Relaxed surfaces of CdBeS2 (I-42d)

Miller indices refer to the conventional cell with roughly a = 5.5 Å, c = 9.8 Å. A slab's termination, or an adsorbate's site, needn't be the most stable one. Unless it was free, the lattice is the bulk crystal's, which may come from another functional.

A (102) slab (12 Be, 12 Cd and 24 S atoms), relaxed in r2SCAN:
48
Lattice="5.4701 0 0 0 14.9462 0 0 0 24.1722" pbc="T T F"
S 4.242 2.19 7.087
S 4.492 5.584 7.3
S 3.755 13.027 7.317
S 4.002 8.945 7.579
Cd 5.207 0.023 7.746
Cd 5.184 11.089 7.81
Be 5.208 3.781 7.862
Be 5.204 7.369 7.946
Cd 2.826 1.768 9.147
Cd 2.792 5.514 9.141
S 1.365 7.58 9.148
Be 2.766 9.188 9.25
Be 2.831 12.928 9.188
S 1.758 11.066 9.257
S 1.116 3.626 9.357
S 1.484 14.575 9.492
S 4.19 13.047 10.873
S 4.516 1.592 11.095
Be 0.085 14.671 11.141
Be 0.05 3.475 11.205
S 3.803 9.087 11.162
Cd 0.101 10.919 11.206
S 4.113 5.069 11.331
Cd 0.02 7.186 11.284
S 1.378 3.604 12.841
Cd 2.755 1.487 12.888
Be 2.785 5.198 12.968
Be 2.82 8.948 13.032
Cd 2.836 12.7 12.967
S 1.067 14.532 13.011
S 1.781 7.08 13.077
S 1.455 10.572 13.299
S 4.219 9.044 14.68
S 3.851 5.046 14.816
S 4.493 12.553 14.915
Be 0.031 14.43 14.922
S 4.1 1.093 15.024
Cd 0.057 3.159 15.032
Cd 0.091 6.905 15.025
Be 0.096 10.691 14.984
Be 2.468 1.304 16.226
Be 2.472 4.891 16.31
Cd 2.472 8.65 16.426
Cd 2.449 12.53 16.362
S 1.267 14.673 16.593
S 1.757 3.088 16.872
S 1.02 10.592 16.855
S 1.507 6.483 17.085
